Relaxed structures: Im-3m Na(110) on Pm-3m TlBr(110)

11 cells of Na(110) on 6 of TlBr(110), with [1-13] along [1-11]; the film is strained by −1.3% and −1.3% in the plane and +1.4% along its normal. The learned potential PET-MAD placed the film on the substrate, for up to three pairs of terminations. DFT then relaxed up to 6 Å on each side of the interface, with the rest of the substrate held and the rest of the film rigid, and the same atoms of each slab alone.

The interface (Br42Na44Tl42), relaxed in r2SCAN+rVV10:
128
Lattice="3.9523 5.5893 0 -15.8091 11.1787 0 0 0 43.2" pbc="T T F"
Br -1.994 2.802 7.229
Br 1.959 2.802 7.229
Tl -3.969 5.584 7.223
Tl -0.016 5.584 7.223
Tl 3.936 5.584 7.223
Br -9.898 8.392 7.229
Br -5.946 8.392 7.229
Br -1.994 8.392 7.229
Tl -11.873 11.173 7.223
Tl -7.921 11.173 7.223
Tl -3.969 11.173 7.223
Br -9.898 13.981 7.229
Tl -0.005 2.797 9.975
Br -5.939 5.594 9.966
Br -1.987 5.594 9.966
Br 1.966 5.594 9.966
Tl -7.91 8.387 9.975
Tl -3.958 8.387 9.975
Tl -0.005 8.387 9.975
Br -13.843 11.183 9.966
Br -9.891 11.183 9.966
Br -5.939 11.183 9.966
Tl -11.862 13.976 9.975
Tl -7.91 13.976 9.975
Tl 0 0 12.846
Br -1.976 2.795 12.846
Br 1.976 2.795 12.846
Tl -7.904 5.589 12.846
Tl -3.952 5.589 12.846
Tl 0 5.589 12.846
Br -9.881 8.384 12.846
Br -5.928 8.384 12.846
Br -1.976 8.384 12.846
Tl -11.857 11.179 12.846
Tl -7.904 11.179 12.846
Br -9.881 13.973 12.846
Tl -3.952 2.795 15.641
Tl 0 2.795 15.641
Br -5.928 5.589 15.641
Br -1.976 5.589 15.641
Br 1.976 5.589 15.641
Tl -11.857 8.384 15.641
Tl -7.904 8.384 15.641
Tl -3.952 8.384 15.641
Br -13.833 11.179 15.641
Br -9.881 11.179 15.641
Br -5.928 11.179 15.641
Tl -11.857 13.973 15.641
Tl 0 0 18.436
Br -1.976 2.795 18.436
Br 1.976 2.795 18.436
Tl -7.904 5.589 18.436
Tl -3.952 5.589 18.436
Tl 0 5.589 18.436
Br -9.881 8.384 18.436
Br -5.928 8.384 18.436
Br -1.976 8.384 18.436
Tl -11.857 11.179 18.436
Tl -7.904 11.179 18.436
Br -9.881 13.973 18.436
Tl -7.786 8.46 20.996
Br -2.002 5.649 21.1
Br -13.859 11.199 21.14
Br 1.935 5.497 21.154
Tl -11.956 8.588 21.184
Tl -3.777 8.263 21.326
Br -9.929 11.129 21.265
Br -5.984 11.269 21.311
Tl -12.066 14.065 21.338
Tl -0.256 2.953 21.376
Br -5.911 5.671 21.394
Tl -0.025 8.236 21.61
Tl -7.86 6.051 23.715
Tl -8.145 11.382 23.757
Br 1.836 2.913 24.189
Tl -13.536 10.909 24.249
Tl 3.123 5.812 24.338
Tl -2.721 7.255 24.329
Br -1.794 3.955 24.495
Tl 0.313 6.965 24.635
Br -10.137 8.612 24.808
Br -6.076 9.069 24.814
Br -10.303 13.346 25.395
Br -6.148 4.559 26.055
Na 0.349 4.34 26.35
Na -10.887 10.828 26.571
Na -5.111 7.107 26.655
Na -3.304 4.367 26.817
Na -12.979 13.399 26.76
Na -8.144 8.811 26.915
Na -7.839 13.038 26.991
Na -4.886 10.549 27.111
Na -1.372 1.33 27.322
Na -10.504 15.62 27.275
Na -1.677 7.528 27.363
Na -2.436 10.071 29.846
Na -0.667 3.64 29.891
Na 2.644 4.655 29.905
Na -11.529 9.575 29.949
Na -8.127 10.9 29.876
Na -14.083 12.139 29.94
Na -10.658 13.312 29.948
Na -9.013 7.037 29.989
Na -5.683 8.431 30.014
Na -3.184 5.994 30.085
Na 0.264 7.443 30.087
Na -1.024 1.361 32.951
Na -3.539 3.902 32.951
Na -0.306 5.426 32.951
Na -6.054 6.442 32.951
Na -2.821 7.967 32.951
Na -8.569 8.983 32.951
Na -5.336 10.507 32.951
Na -11.085 11.524 32.951
Na -7.851 13.048 32.951
Na -13.6 14.064 32.951
Na -10.366 15.589 32.951
Na -0.665 3.398 35.947
Na 2.569 4.922 35.947
Na -3.18 5.938 35.947
Na -8.928 6.955 35.947
Na 0.054 7.463 35.947
Na -5.695 8.479 35.947
Na -11.444 9.495 35.947
Na -2.461 10.003 35.947
Na -8.21 11.02 35.947
Na -13.959 12.036 35.947
Na -10.725 13.56 35.947

The strained slab of Im-3m Na(110) alone (Na44), relaxed in r2SCAN+rVV10:
44
Lattice="3.9523 5.5893 0 -15.8091 11.1787 0 0 0 22.4" pbc="T T F"
Na -1.042 1.349 6.706
Na -3.557 3.889 6.706
Na -0.323 5.414 6.706
Na -6.072 6.43 6.706
Na -2.838 7.954 6.706
Na -8.587 8.971 6.706
Na -5.353 10.495 6.706
Na -11.102 11.511 6.706
Na -7.869 13.036 6.706
Na -13.617 14.052 6.706
Na -10.384 15.576 6.706
Na -0.683 3.381 9.704
Na 2.551 4.906 9.704
Na -3.198 5.922 9.704
Na -8.946 6.938 9.704
Na 0.036 7.446 9.704
Na -5.713 8.463 9.704
Na -11.461 9.479 9.704
Na -2.479 9.987 9.704
Na -8.228 11.003 9.704
Na -13.977 12.019 9.704
Na -10.743 13.544 9.704
Na -1.041 1.343 12.699
Na -3.556 3.884 12.699
Na -0.322 5.408 12.699
Na -6.071 6.425 12.699
Na -2.837 7.949 12.699
Na -8.586 8.965 12.699
Na -5.352 10.49 12.699
Na -11.101 11.506 12.699
Na -7.867 13.03 12.699
Na -13.616 14.046 12.699
Na -10.383 15.571 12.699
Na -0.681 3.38 15.694
Na 2.552 4.904 15.694
Na -3.196 5.921 15.694
Na -8.945 6.937 15.694
Na 0.037 7.445 15.694
Na -5.711 8.461 15.694
Na -11.46 9.477 15.694
Na -2.478 9.986 15.694
Na -8.227 11.002 15.694
Na -13.975 12.018 15.694
Na -10.742 13.542 15.694
